Relaxed point defects in NdTbCs2Te4 (P2/m)

Each is one defect in a periodic cell, named by the atoms that it adds and removes. Nearby atoms may have rearranged, and its site needn't be the most stable one. Unless it was free, the lattice is the bulk crystal's, which may come from another functional.

One Te vacancy (Cs12Nd6Tb6Te23, charge +2), loosely relaxed in r2SCAN:
47
Lattice="-5.3225 0 -8.9315 0 -13.8169 0 -10.6401 0 8.9299" pbc="T T T"
Nd -5.313 -0.001 -8.919
Cs -6.654 -11.493 -4.478
Cs -10.61 -9.213 -4.46
Cs -10.612 -4.606 -4.458
Cs -6.659 -2.328 -4.475
Cs -10.586 -0.004 -4.462
Cs -2.696 -9.199 -4.444
Cs -6.644 -6.911 -4.431
Cs -2.698 -4.624 -4.444
Te -13.333 -9.063 -1.802
Te -13.334 -4.762 -1.799
Te -5.129 -0.002 -1.777
Te -1.353 -11.517 -1.736
Te -5.282 -9.236 -1.686
Te -9.38 -6.912 -1.692
Te -1.404 -6.912 -1.724
Te -5.283 -4.584 -1.685
Te -1.353 -2.309 -1.734
Te -9.411 -11.597 -1.605
Te -9.415 -2.225 -1.598
Te -13.161 -0.006 -1.613
Tb -12.145 -11.23 -0.217
Tb -12.149 -2.597 -0.214
Nd -7.657 -0.002 -0.173
Tb -3.927 -11.48 0.026
Nd -7.976 -9.22 0.009
Nd -0.066 -9.177 0.029
Tb -4.035 -6.911 -0.002
Nd -7.976 -4.603 0.011
Nd -0.067 -4.647 0.033
Tb -3.926 -2.341 0.027
Tb -11.959 -6.912 0.055
Te -6.61 -11.563 1.731
Te -14.512 -11.506 1.707
Te -10.738 -9.288 1.697
Te -2.72 -9.2 1.728
Te -14.592 -6.912 1.738
Te -2.722 -4.621 1.731
Te -10.742 -4.54 1.697
Te -14.516 -2.314 1.709
Te -6.61 -2.257 1.733
Te -2.682 -0.001 1.712
Te -6.628 -6.913 1.753
Cs -9.425 -6.911 4.343
Cs -13.223 -0.002 4.417
Cs -9.267 -11.479 4.522
Cs -9.27 -2.346 4.522

One Nd vacancy (Cs12Nd5Tb6Te24, charge -3), relaxed in r2SCAN:
47
Lattice="-5.3225 0 -8.9315 0 -13.8169 0 -10.6401 0 8.9299" pbc="T T T"
Nd -5.322 -4.464 -8.928
Cs -6.587 -11.566 -4.573
Cs -6.588 -2.25 -4.571
Cs -2.662 -13.814 -4.468
Cs -6.637 -6.909 -4.49
Cs -2.67 -4.751 -4.469
Te -1.481 -11.426 -1.789
Te -9.373 -6.907 -1.751
Te -1.482 -2.392 -1.79
Te -13.138 -13.815 -1.717
Te -5.312 -13.814 -1.739
Te -9.319 -11.498 -1.741
Te -13.236 -9.21 -1.729
Te -5.305 -9.184 -1.715
Te -1.349 -6.907 -1.664
Te -13.237 -4.604 -1.727
Te -5.308 -4.631 -1.716
Te -9.321 -2.317 -1.743
Tb -12.044 -11.569 0.015
Tb -3.922 -11.57 -0.017
Nd -0.002 -9.35 -0.002
Nd -7.981 -9.221 -0.002
Tb -11.99 -6.906 0.024
Tb -3.978 -6.907 -0.024
Nd -7.983 -4.592 0
Tb -12.044 -2.243 0.015
Tb -3.925 -2.248 -0.018
Nd -7.983 0.001 -0.001
Te -10.652 -13.815 1.738
Te -6.645 -11.497 1.74
Te -10.657 -9.184 1.711
Te -2.727 -9.208 1.724
Te -14.617 -6.907 1.665
Te -10.659 -4.628 1.713
Te -2.727 -4.604 1.727
Te -6.646 -2.316 1.742
Te -2.821 -0.001 1.705
Te -14.482 -11.421 1.793
Te -6.593 -6.906 1.752
Te -14.484 -2.388 1.789
Cs -5.322 -9.252 4.466
Cs -13.299 -9.064 4.464
Cs -9.327 -6.904 4.49
Cs -5.322 -4.562 4.466
Cs -5.327 0.001 4.472
Cs -9.375 -11.565 4.569
Cs -9.374 -2.247 4.572

One Nd vacancy (Cs12Nd5Tb6Te24, charge -2, atomic moments summing to 0.5 μB), relaxed in r2SCAN:
47
Lattice="-5.3225 0 -8.9315 0 -13.8169 0 -10.6401 0 8.9299" pbc="T T T"
Nd -5.306 -9.312 -8.899
Cs -6.593 -11.555 -4.56
Cs -6.596 -2.268 -4.563
Cs -6.653 -6.912 -4.489
Cs -2.665 -4.723 -4.456
Cs -2.662 0.001 -4.466
Te -1.478 -2.384 -1.776
Te -13.139 -13.81 -1.689
Te -9.336 -11.505 -1.738
Te -1.47 -11.435 -1.748
Te -13.239 -9.202 -1.713
Te -5.302 -9.192 -1.725
Te -9.369 -6.904 -1.748
Te -1.361 -6.924 -1.69
Te -13.237 -4.602 -1.722
Te -5.314 -4.641 -1.722
Te -9.324 -2.308 -1.746
Te -5.31 -0.002 -1.74
Nd -7.982 -13.815 0
Tb -12.012 -11.527 0.041
Tb -3.962 -11.547 -0.017
Nd -7.98 -9.217 -0.003
Tb -11.974 -6.903 0.015
Tb -3.991 -6.912 -0.016
Nd -7.985 -4.595 0.002
Nd -0.02 -4.502 -0.031
Tb -12.003 -2.266 0.015
Tb -3.953 -2.286 -0.043
Te -10.654 -13.811 1.737
Te -6.641 -11.503 1.745
Te -10.651 -9.174 1.72
Te -2.728 -9.213 1.721
Te -14.604 -6.891 1.689
Te -6.595 -6.909 1.747
Te -10.663 -4.622 1.724
Te -2.729 -4.612 1.712
Te -14.495 -2.379 1.746
Te -6.627 -2.309 1.738
Te -2.831 -0.003 1.689
Te -14.487 -11.429 1.774
Cs -5.318 -13.816 4.462
Cs -5.323 -9.238 4.466
Cs -13.3 -9.091 4.456
Cs -9.312 -6.902 4.488
Cs -5.319 -4.576 4.463
Cs -9.369 -11.545 4.561
Cs -9.372 -2.259 4.558

One Tb vacancy (Cs12Nd6Tb5Te24, charge -3), relaxed in r2SCAN:
47
Lattice="-5.3225 0 -8.9315 0 -13.8169 0 -10.6401 0 8.9299" pbc="T T T"
Cs -6.646 -11.514 -4.476
Cs -6.653 -6.957 -4.468
Cs -6.652 -2.255 -4.469
Cs -10.7 -13.776 -4.397
Cs -10.7 -9.249 -4.398
Te -9.193 -11.512 -1.786
Te -1.405 -11.52 -1.751
Te -13.369 -9.042 -1.805
Te -9.338 -6.903 -1.766
Te -9.341 -2.308 -1.764
Te -13.369 -0.175 -1.81
Te -5.239 -9.199 -1.71
Te -1.409 -6.888 -1.733
Te -5.287 -4.605 -1.737
Te -1.41 -2.32 -1.731
Te -5.241 -0.016 -1.711
Te -13.229 -4.605 -1.646
Nd -15.881 -13.771 -0.014
Nd -8.065 -13.771 0.009
Tb -3.991 -11.516 -0.002
Nd -15.885 -9.258 -0.015
Nd -8.063 -9.255 0.011
Tb -11.976 -7.01 -0.005
Tb -3.992 -6.922 -0.002
Nd -7.996 -4.603 0.012
Tb -3.993 -2.289 -0.002
Tb -11.972 -2.201 -0.001
Te -10.717 -4.605 1.64
Te -6.578 -11.519 1.744
Te -2.745 -9.198 1.706
Te -6.573 -6.886 1.728
Te -2.698 -4.603 1.733
Te -6.575 -2.317 1.728
Te -2.745 -0.017 1.708
Te -14.764 -11.513 1.79
Te -10.576 -9.037 1.802
Te -14.61 -6.901 1.761
Te -14.605 -2.308 1.757
Te -10.583 -0.167 1.797
Cs -13.248 -13.776 4.39
Cs -13.249 -9.254 4.389
Cs -13.278 -4.609 4.447
Cs -9.311 -11.514 4.463
Cs -9.307 -6.715 4.465
Cs -5.348 -4.603 4.477
Cs -9.316 -2.496 4.463
Nd -10.629 -4.605 8.913

One Tb vacancy (Cs12Nd6Tb5Te24, charge -2, atomic moments summing to 0.6 μB), relaxed in r2SCAN:
47
Lattice="-5.3225 0 -8.9315 0 -13.8169 0 -10.6401 0 8.9299" pbc="T T T"
Cs -6.658 -11.515 -4.463
Cs -6.658 -6.946 -4.465
Cs -6.651 -2.266 -4.471
Cs -10.694 -13.783 -4.405
Cs -10.689 -9.234 -4.406
Te -9.194 -11.503 -1.775
Te -13.349 -9.039 -1.762
Te -9.345 -2.307 -1.756
Te -13.359 -0.167 -1.791
Te -1.402 -11.522 -1.749
Te -5.249 -9.204 -1.712
Te -9.341 -6.892 -1.746
Te -1.402 -6.898 -1.741
Te -13.25 -4.624 -1.675
Te -5.28 -4.602 -1.732
Te -1.418 -2.329 -1.74
Te -5.241 -0.01 -1.716
Nd -15.912 -13.807 -0.035
Nd -8.029 -13.784 0.001
Tb -3.992 -11.516 -0.002
Nd -15.92 -9.244 -0.009
Nd -8.032 -9.223 0.03
Tb -11.955 -6.967 0.032
Tb -3.99 -6.919 -0.007
Nd -7.976 -4.599 0.005
Nd -0.009 -4.608 -0.008
Tb -3.995 -2.292 0
Tb -11.992 -2.243 -0.036
Te -6.582 -11.516 1.745
Te -2.743 -9.203 1.708
Te -6.565 -6.878 1.735
Te -10.698 -4.585 1.672
Te -2.706 -4.606 1.726
Te -14.603 -2.319 1.741
Te -6.581 -2.307 1.738
Te -2.736 -0.012 1.708
Te -14.749 -11.523 1.764
Te -10.585 -9.041 1.783
Te -14.608 -6.903 1.752
Te -10.598 -0.17 1.76
Cs -13.258 -13.795 4.399
Cs -13.252 -9.245 4.397
Cs -13.292 -4.611 4.45
Cs -9.312 -11.514 4.462
Cs -9.308 -6.735 4.452
Cs -5.333 -4.6 4.475
Cs -9.316 -2.476 4.473

One interstitial Te atom (Cs12Nd6Tb6Te25, charge -2), relaxed in r2SCAN:
49
Lattice="-5.3225 0 -8.9315 0 -13.8169 0 -10.6401 0 8.9299" pbc="T T T"
Cs -6.664 -11.505 -4.507
Cs -6.658 -6.921 -4.51
Cs -2.705 -4.588 -4.486
Cs -6.726 -2.305 -4.511
Cs -2.712 -0.021 -4.486
Te -13.426 -9.221 -1.916
Te -9.403 -2.307 -1.875
Te -9.324 -11.516 -1.773
Te -1.412 -11.545 -1.794
Te -5.258 -9.213 -1.775
Te -9.321 -6.913 -1.78
Te -1.408 -6.886 -1.796
Te -1.277 -2.301 -1.774
Te -5.332 -4.603 -1.75
Te -5.331 -0.005 -1.749
Te -13.187 -13.712 -1.611
Te -13.191 -4.701 -1.623
Tb -11.988 -11.327 -0.154
Tb -11.994 -7.095 -0.173
Tb -3.911 -2.303 -0.178
Tb -4.017 -11.547 -0.058
Nd -7.979 -9.217 -0.058
Nd -0.058 -9.216 -0.064
Tb -4.017 -6.878 -0.062
Nd -15.928 -13.775 0.007
Nd -15.932 -4.647 0.002
Nd -8.084 -4.497 0.168
Tb -11.812 -2.311 0.214
Nd -8.081 -0.126 0.175
Te -2.769 -9.212 1.642
Te -2.663 -4.653 1.648
Te -2.662 -13.772 1.652
Te -10.987 -13.334 1.679
Te -6.6 -11.513 1.71
Te -14.652 -11.422 1.698
Te -10.636 -9.206 1.663
Te -14.651 -6.996 1.684
Te -6.603 -6.915 1.701
Te -10.991 -5.107 1.673
Te -14.604 -2.305 1.741
Te -6.087 -2.302 1.725
Te -9.367 -2.316 1.904
Cs -9.312 -11.597 4.419
Cs -13.238 -9.208 4.391
Cs -5.317 -9.214 4.435
Cs -9.295 -6.819 4.423
Cs -5.312 -4.672 4.45
Cs -5.319 -13.752 4.459
Cs -9 -2.28 5.159

One interstitial Te atom (Cs12Nd6Tb6Te25, charge -1, atomic moments summing to 0.6 μB), relaxed in r2SCAN:
49
Lattice="-5.3225 0 -8.9315 0 -13.8169 0 -10.6401 0 8.9299" pbc="T T T"
Nd -5.315 -13.778 -8.913
Nd -5.315 -4.65 -8.915
Cs -6.63 -11.517 -4.492
Cs -6.624 -6.911 -4.495
Cs -6.665 -2.306 -4.493
Te -9.419 -2.305 -1.915
Te -9.327 -11.523 -1.793
Te -1.392 -11.532 -1.765
Te -13.363 -9.217 -1.84
Te -5.242 -9.216 -1.763
Te -9.322 -6.905 -1.793
Te -1.391 -6.898 -1.773
Te -13.214 -4.733 -1.656
Te -5.316 -4.591 -1.723
Te -1.298 -2.305 -1.744
Te -5.321 -0.016 -1.723
Te -13.206 -13.703 -1.638
Tb -11.974 -11.344 -0.138
Nd -7.97 -9.215 -0.071
Tb -11.974 -7.088 -0.146
Tb -3.941 -2.303 -0.097
Tb -4.023 -11.546 -0.045
Nd -0.061 -9.213 -0.017
Tb -4.022 -6.882 -0.049
Tb -12 -2.324 -0.041
Nd -8.108 -4.499 0.112
Nd -8.109 -0.109 0.113
Te -2.678 -13.791 1.675
Te -14.605 -11.454 1.698
Te -6.616 -11.524 1.683
Te -10.632 -9.207 1.664
Te -2.747 -9.213 1.664
Te -14.602 -6.969 1.695
Te -6.617 -6.901 1.68
Te -10.812 -5.177 1.736
Te -2.677 -4.635 1.672
Te -14.572 -2.303 1.723
Te -6.296 -2.305 1.719
Te -10.796 -13.224 1.764
Te -9.804 -2.292 1.851
Cs -5.314 -13.75 4.416
Cs -13.238 -9.213 4.407
Cs -5.315 -9.211 4.408
Cs -5.306 -4.679 4.413
Cs -13.289 -4.571 4.446
Cs -13.295 -0.039 4.448
Cs -9.25 -11.49 4.482
Cs -9.253 -6.924 4.471
Cs -8.943 -2.297 5.057

One interstitial Cs atom (Cs13Nd6Tb6Te24, charge +1), relaxed in r2SCAN:
49
Lattice="-5.3225 0 -8.9315 0 -13.8169 0 -10.6401 0 8.9299" pbc="T T T"
Cs -5.406 -4.615 -5.142
Cs -6.605 -11.518 -4.512
Cs -7.01 -7.544 -4.305
Cs -6.998 -1.679 -4.308
Te -9.332 -11.517 -1.776
Te -1.395 -11.521 -1.756
Te -13.234 -4.606 -1.77
Te -13.258 -13.803 -1.724
Te -5.263 -13.778 -1.699
Te -5.265 -9.253 -1.698
Te -13.253 -9.231 -1.729
Te -1.356 -6.968 -1.738
Te -9.396 -6.921 -1.725
Te -5.242 -4.607 -1.679
Te -9.395 -2.295 -1.732
Te -1.359 -2.247 -1.736
Nd -7.997 -13.805 0.015
Tb -11.958 -11.517 -0.03
Tb -3.998 -11.516 -0.01
Nd -7.999 -9.228 0.016
Tb -11.966 -6.925 -0.031
Tb -3.998 -6.947 -0.029
Nd -7.956 -4.606 -0.035
Tb -11.964 -2.291 -0.029
Tb -3.996 -2.268 -0.024
Te -10.633 -4.608 1.624
Te -2.758 -4.609 1.605
Te -2.727 -13.777 1.655
Te -14.555 -11.519 1.733
Te -6.623 -11.515 1.727
Te -2.724 -9.254 1.655
Te -10.703 -9.216 1.693
Te -14.558 -6.944 1.678
Te -6.582 -6.914 1.701
Te -14.557 -2.271 1.687
Te -6.584 -2.298 1.705
Te -10.7 0 1.695
Cs -13.297 -13.812 4.445
Cs -5.398 -13.789 4.442
Cs -13.3 -9.221 4.446
Cs -5.4 -9.243 4.441
Cs -9.233 -6.967 4.419
Cs -5.29 -4.607 4.424
Cs -9.232 -2.249 4.418
Cs -9.352 -11.517 4.455
Cs -12.674 -4.602 4.541
Nd -10.612 -4.608 8.781
Nd -10.625 -13.773 8.913
Nd -10.625 -9.265 8.909

One interstitial Nd atom (Cs12Nd7Tb6Te24, charge +3), relaxed in r2SCAN:
49
Lattice="-5.3225 0 -8.9315 0 -13.8169 0 -10.6401 0 8.9299" pbc="T T T"
Cs -10.475 -13.769 -4.49
Cs -6.788 -11.498 -4.463
Cs -2.724 -9.218 -4.501
Cs -6.789 -6.929 -4.46
Cs -10.478 -4.657 -4.487
Cs -6.64 -2.302 -4.486
Cs -10.664 -9.213 -4.392
Cs -3.018 -13.249 -4.303
Cs -3.022 -5.174 -4.302
Te -5.34 -13.793 -1.685
Te -13.181 -13.75 -1.682
Te -1.393 -11.446 -1.722
Te -13.284 -9.212 -1.676
Te -5.294 -9.213 -1.707
Te -1.395 -6.98 -1.716
Te -13.183 -4.677 -1.672
Te -5.341 -4.634 -1.683
Te -9.297 -2.307 -1.718
Te -9.393 -11.539 -1.621
Te -9.39 -6.883 -1.62
Tb -11.922 -2.301 -0.27
Tb -4.009 -2.305 -0.1
Nd -7.917 -13.807 0.034
Tb -4.023 -11.484 0.033
Tb -12.003 -11.405 0.019
Nd -7.979 -9.213 0.046
Nd -0.054 -9.217 0.043
Tb -11.998 -7.02 0.02
Tb -4.027 -6.94 0.036
Nd -7.916 -4.62 0.039
Te -2.63 -4.538 1.579
Te -2.634 -0.071 1.575
Te -14.649 -11.535 1.661
Te -2.754 -9.212 1.735
Te -14.648 -6.892 1.655
Te -14.515 -2.299 1.744
Te -6.486 -2.301 1.686
Te -6.604 -11.527 1.776
Te -10.704 -9.214 1.781
Te -6.607 -6.9 1.785
Te -10.741 -4.517 1.857
Te -10.741 -0.092 1.855
Nd -12.015 -2.304 3.429
Cs -9.294 -11.491 4.507
Cs -9.296 -6.931 4.507
Cs -8.61 -2.304 4.591
Te -11.965 -2.311 6.697
Nd -10.659 -13.72 8.797
Nd -10.658 -4.705 8.801

One interstitial Nd atom (Cs12Nd7Tb6Te24, charge +2, atomic moments summing to 0.5 μB), relaxed in r2SCAN:
49
Lattice="-5.3225 0 -8.9315 0 -13.8169 0 -10.6401 0 8.9299" pbc="T T T"
Nd -5.36 -9.214 -8.893
Cs -10.485 -13.775 -4.483
Cs -6.772 -11.505 -4.47
Cs -2.73 -9.211 -4.515
Cs -6.773 -6.92 -4.468
Cs -10.483 -4.646 -4.485
Cs -6.612 -2.3 -4.498
Cs -10.667 -9.216 -4.391
Cs -2.991 -13.33 -4.317
Cs -2.999 -5.096 -4.313
Te -13.163 -13.759 -1.674
Te -5.346 -13.796 -1.686
Te -1.403 -11.444 -1.727
Te -13.271 -9.215 -1.666
Te -5.3 -9.211 -1.708
Te -1.405 -6.982 -1.73
Te -13.162 -4.663 -1.679
Te -5.35 -4.63 -1.684
Te -9.278 -2.307 -1.742
Te -9.381 -11.529 -1.629
Te -9.38 -6.898 -1.629
Tb -11.865 -2.307 -0.193
Tb -4 -2.306 -0.105
Tb -4.024 -11.491 0.026
Tb -11.997 -11.434 0.041
Tb -11.997 -6.992 0.044
Tb -4.024 -6.931 0.027
Nd -7.947 -13.814 0.05
Nd -7.981 -9.213 0.058
Nd -7.949 -4.616 0.054
Te -2.637 -4.546 1.586
Te -2.643 -0.061 1.58
Te -14.652 -11.542 1.676
Te -2.752 -9.213 1.731
Te -14.651 -6.878 1.675
Te -14.576 -2.294 1.69
Te -6.487 -2.304 1.703
Te -6.598 -11.528 1.786
Te -10.696 -9.215 1.781
Te -6.597 -6.901 1.789
Te -10.745 -4.572 1.833
Te -10.738 -0.044 1.846
Nd -12.101 -2.31 3.391
Cs -9.302 -11.51 4.502
Cs -9.305 -6.914 4.503
Cs -8.672 -2.295 4.584
Te -11.918 -2.309 6.777
Nd -10.653 -13.753 8.777
Nd -10.653 -4.674 8.777

One interstitial Tb atom (Cs12Nd6Tb7Te24, charge +3), relaxed in r2SCAN:
49
Lattice="-5.3225 0 -8.9315 0 -13.8169 0 -10.6401 0 8.9299" pbc="T T T"
Cs -10.463 -13.776 -4.489
Cs -6.795 -11.499 -4.465
Cs -2.741 -9.215 -4.5
Cs -6.795 -6.927 -4.462
Cs -10.466 -4.652 -4.487
Cs -6.63 -2.303 -4.492
Cs -10.658 -9.212 -4.385
Cs -3.021 -13.262 -4.316
Cs -3.025 -5.161 -4.317
Te -13.173 -13.753 -1.673
Te -5.349 -13.786 -1.686
Te -1.396 -11.452 -1.725
Te -13.278 -9.214 -1.664
Te -5.304 -9.214 -1.702
Te -1.4 -6.977 -1.726
Te -13.171 -4.672 -1.666
Te -5.349 -4.64 -1.686
Te -9.297 -2.308 -1.712
Te -9.394 -11.542 -1.605
Te -9.393 -6.884 -1.602
Tb -11.915 -2.3 -0.252
Tb -4.015 -2.305 -0.121
Nd -7.919 -13.813 0.047
Tb -4.025 -11.486 0.033
Tb -12.005 -11.41 0.032
Nd -0.063 -9.214 0.036
Tb -12.003 -7.016 0.033
Tb -4.028 -6.939 0.035
Nd -7.98 -9.214 0.061
Nd -7.918 -4.616 0.051
Te -2.626 -4.525 1.564
Te -2.63 -0.082 1.562
Te -14.662 -11.538 1.655
Te -2.757 -9.213 1.737
Te -14.66 -6.887 1.652
Te -6.472 -2.304 1.691
Te -6.601 -11.531 1.787
Te -10.712 -9.215 1.792
Te -6.602 -6.898 1.794
Te -14.481 -2.296 1.77
Te -10.751 -4.487 1.893
Te -10.746 -0.12 1.893
Tb -12.014 -2.303 3.369
Cs -9.296 -11.499 4.511
Cs -9.299 -6.923 4.512
Cs -8.603 -2.305 4.582
Te -11.956 -2.306 6.574
Nd -10.655 -13.723 8.787
Nd -10.654 -4.703 8.786

One interstitial Tb atom (Cs12Nd6Tb7Te24, charge +2, atomic moments summing to 0.7 μB), loosely relaxed in r2SCAN:
49
Lattice="-5.3225 0 -8.9315 0 -13.8169 0 -10.6401 0 8.9299" pbc="T T T"
Cs -10.487 -13.785 -4.47
Cs -6.786 -11.509 -4.469
Cs -2.74 -9.212 -4.51
Cs -6.787 -6.919 -4.468
Cs -10.48 -4.638 -4.473
Cs -6.644 -2.301 -4.495
Cs -10.666 -9.216 -4.387
Cs -2.995 -13.308 -4.335
Cs -3.007 -5.11 -4.329
Te -13.164 -13.753 -1.672
Te -5.349 -13.79 -1.689
Te -1.4 -11.452 -1.726
Te -13.268 -9.215 -1.66
Te -5.304 -9.211 -1.704
Te -1.404 -6.974 -1.729
Te -13.16 -4.671 -1.68
Te -5.357 -4.635 -1.688
Te -9.293 -2.308 -1.729
Te -9.383 -11.528 -1.614
Te -9.381 -6.902 -1.614
Tb -11.899 -2.309 -0.126
Tb -4.012 -2.306 -0.115
Tb -4.026 -11.493 0.027
Tb -12.004 -11.439 0.043
Nd -0.045 -9.212 0.035
Tb -12.003 -6.988 0.044
Tb -4.027 -6.927 0.029
Nd -7.981 -9.214 0.073
Nd -7.957 -4.603 0.058
Nd -7.953 -0.011 0.053
Te -2.628 -4.536 1.566
Te -2.638 -0.07 1.563
Te -14.663 -11.544 1.674
Te -2.75 -9.213 1.73
Te -14.66 -6.874 1.673
Te -6.475 -2.305 1.703
Te -6.593 -11.534 1.787
Te -10.709 -9.213 1.789
Te -6.593 -6.897 1.792
Te -14.587 -2.296 1.759
Te -10.716 -4.573 1.89
Te -10.707 -0.043 1.898
Tb -12.041 -2.307 3.243
Cs -9.289 -11.512 4.512
Cs -9.295 -6.917 4.51
Cs -8.617 -2.301 4.595
Te -11.947 -2.303 6.603
Nd -10.638 -13.761 8.773
Nd -10.638 -4.665 8.765

Te in place of one Cs atom (Cs11Nd6Tb6Te25, charge +1), loosely relaxed in r2SCAN:
48
Lattice="-5.3225 0 -8.9315 0 -13.8169 0 -10.6401 0 8.9299" pbc="T T T"
Cs -10.589 -13.763 -4.488
Cs -2.809 -13.746 -4.512
Cs -2.785 -9.259 -4.539
Cs -10.461 -9.168 -4.509
Cs -6.547 -6.983 -4.459
Cs -2.71 -4.605 -4.548
Cs -6.654 -2.246 -4.538
Cs -10.543 -4.543 -4.424
Te -7.096 -12.506 -3.362
Te -1.4 -11.457 -1.796
Te -9.112 -11.401 -1.768
Te -13.16 -9.279 -1.773
Te -1.374 -6.89 -1.832
Te -13.216 -4.616 -1.783
Te -1.45 -2.323 -1.809
Te -13.262 -0.012 -1.761
Te -5.245 -9.134 -1.675
Te -9.295 -6.885 -1.729
Te -5.292 -4.585 -1.75
Te -9.331 -2.231 -1.698
Te -5.194 -13.578 -1.535
Tb -11.937 -6.925 -0.066
Nd -0.081 -0.002 -0.112
Tb -3.92 -6.879 -0.034
Nd -7.991 -4.572 0.002
Tb -3.947 -2.519 0.038
Tb -11.994 -2.32 -0.034
Tb -12.222 -11.59 0.079
Tb -3.9 -11.218 0.096
Nd -7.829 -9.037 0.111
Nd -8.015 -0.026 0.121
Te -2.873 -13.806 1.469
Te -10.678 -9.319 1.561
Te -14.549 -6.901 1.635
Te -14.617 -2.277 1.646
Te -10.749 -13.804 1.704
Te -14.738 -11.533 1.685
Te -2.57 -9.088 1.721
Te -10.703 -4.624 1.671
Te -2.621 -4.624 1.717
Te -6.573 -2.288 1.746
Te -6.593 -11.448 1.752
Te -6.508 -6.786 1.785
Cs -9.335 -11.517 4.437
Cs -9.315 -6.981 4.404
Cs -9.343 -2.328 4.435
Nd -10.606 -9.173 8.82
Nd -10.589 -4.613 8.829

Te in place of one Cs atom (Cs11Nd6Tb6Te25, charge -1), relaxed in r2SCAN:
48
Lattice="-5.3225 0 -8.9315 0 -13.8169 0 -10.6401 0 8.9299" pbc="T T T"
Te -6.915 -12.899 -4.847
Cs -2.995 -13.682 -4.506
Cs -2.861 -9.281 -4.493
Cs -6.653 -7.064 -4.482
Cs -2.702 -4.564 -4.481
Cs -10.499 -13.762 -4.416
Cs -10.362 -9.351 -4.449
Cs -10.605 -4.593 -4.412
Cs -6.612 -2.568 -4.393
Te -1.384 -11.491 -1.799
Te -13.174 -9.164 -1.779
Te -1.403 -6.877 -1.799
Te -13.201 -13.802 -1.735
Te -5.334 -9.146 -1.684
Te -9.334 -6.886 -1.688
Te -5.276 -4.66 -1.653
Te -13.241 -4.575 -1.721
Te -9.328 -2.31 -1.655
Te -1.428 -2.254 -1.738
Te -9.314 -11.495 -1.611
Te -5.205 -0.002 -1.523
Tb -4.021 -11.358 -0.053
Nd -15.9 -13.756 -0.031
Tb -11.934 -11.472 -0.013
Tb -11.974 -6.889 -0.005
Tb -3.971 -6.948 0.036
Tb -4.024 -2.416 0.02
Tb -11.961 -2.273 0.014
Nd -7.971 -13.788 0.055
Nd -7.994 -9.199 0.075
Nd -7.979 -4.614 0.09
Te -2.711 -13.683 1.62
Te -14.552 -11.433 1.576
Te -2.628 -9.205 1.641
Te -10.731 -13.798 1.75
Te -14.602 -6.876 1.686
Te -10.707 -4.588 1.74
Te -2.681 -4.637 1.724
Te -14.602 -2.29 1.683
Te -6.577 -11.477 1.78
Te -10.735 -9.16 1.758
Te -6.568 -6.913 1.824
Te -6.584 -2.307 1.808
Cs -9.303 -11.497 4.46
Cs -9.3 -6.895 4.471
Cs -9.344 -2.241 4.487
Nd -10.612 -9.189 8.828
Nd -10.651 -4.58 8.873

Te in place of one Cs atom (Cs11Nd6Tb6Te25, charge -3), relaxed in r2SCAN:
48
Lattice="-5.3225 0 -8.9315 0 -13.8169 0 -10.6401 0 8.9299" pbc="T T T"
Nd -5.324 -4.614 -8.902
Nd -5.314 -0.015 -8.909
Cs -2.667 -9.55 -4.474
Cs -10.617 -9.237 -4.478
Te -2.759 -0.165 -4.462
Cs -10.641 -0.015 -4.466
Cs -5.988 -11.809 -4.397
Cs -6.509 -6.924 -4.36
Cs -2.658 -4.162 -4.439
Cs -6.089 -2.112 -4.411
Te -9.203 -11.512 -1.862
Te -13.309 -9.181 -1.897
Te -13.326 -4.66 -1.878
Te -9.208 -2.343 -1.864
Te -13.333 -0.007 -1.912
Te -9.329 -6.92 -1.755
Te -1.433 -6.92 -1.796
Te -5.214 -9.237 -1.581
Te -5.206 -4.614 -1.57
Te -1.511 -11.52 -1.514
Te -1.493 -2.338 -1.463
Te -5.165 -0.031 -1.384
Tb -11.981 -2.322 -0.25
Tb -11.964 -11.54 -0.239
Tb -12.014 -6.913 -0.111
Nd -7.975 -9.243 -0.001
Nd -7.981 -4.602 0.002
Nd -7.981 -0.021 -0.001
Tb -3.929 -6.924 0.098
Tb -3.987 -11.539 0.237
Tb -3.987 -2.31 0.252
Te -10.794 -0.027 1.404
Te -14.446 -11.482 1.492
Te -14.438 -2.342 1.479
Te -10.744 -9.231 1.573
Te -10.747 -4.611 1.581
Te -6.621 -6.925 1.747
Te -14.511 -6.927 1.779
Te -6.755 -11.503 1.86
Te -2.622 -9.185 1.866
Te -2.651 -4.667 1.888
Te -6.759 -2.341 1.866
Te -2.629 -0.004 1.919
Cs -9.971 -11.804 4.383
Cs -9.448 -6.913 4.356
Cs -9.93 -2.074 4.421
Cs -5.33 -4.614 4.472
Nd -10.627 -9.221 8.899

Te in place of one Cs atom (Cs11Nd6Tb6Te25, charge -2, atomic moments summing to 0.6 μB), relaxed in r2SCAN:
48
Lattice="-5.3225 0 -8.9315 0 -13.8169 0 -10.6401 0 8.9299" pbc="T T T"
Nd -5.312 -4.615 -8.886
Cs -10.62 -13.807 -4.469
Cs -10.601 -9.215 -4.476
Te -2.991 -0.597 -4.543
Cs -6.111 -11.793 -4.431
Cs -6.541 -6.935 -4.394
Cs -2.666 -4.358 -4.421
Cs -6.351 -2.231 -4.405
Te -13.287 -9.179 -1.853
Te -13.301 -13.815 -1.849
Te -9.233 -11.496 -1.839
Te -1.412 -6.921 -1.757
Te -13.315 -4.612 -1.808
Te -9.272 -2.316 -1.797
Te -9.331 -6.896 -1.749
Te -1.454 -11.537 -1.639
Te -5.213 -9.23 -1.629
Te -5.23 -4.62 -1.59
Te -1.437 -2.335 -1.502
Te -5.215 -0.031 -1.451
Tb -11.953 -11.51 -0.174
Tb -11.97 -2.286 -0.155
Tb -11.999 -6.897 -0.085
Nd -7.983 -13.808 0.009
Nd -7.966 -9.22 -0.014
Nd -7.979 -4.589 0.021
Nd -15.951 -0.005 0.008
Tb -3.972 -11.543 0.137
Tb -3.943 -6.93 0.081
Tb -3.987 -2.313 0.173
Te -10.75 -13.783 1.486
Te -14.464 -11.483 1.558
Te -10.714 -9.201 1.602
Te -10.739 -4.596 1.62
Te -14.478 -2.296 1.576
Te -6.681 -11.487 1.81
Te -2.631 -9.225 1.811
Te -14.527 -6.939 1.756
Te -6.619 -6.919 1.752
Te -2.67 -4.664 1.846
Te -6.717 -2.306 1.841
Te -2.651 -0.002 1.84
Cs -9.684 -11.661 4.394
Cs -9.414 -6.88 4.393
Cs -9.818 -2.099 4.423
Cs -13.281 -9.427 4.452
Cs -5.338 -4.594 4.479
Nd -10.626 -9.236 8.904
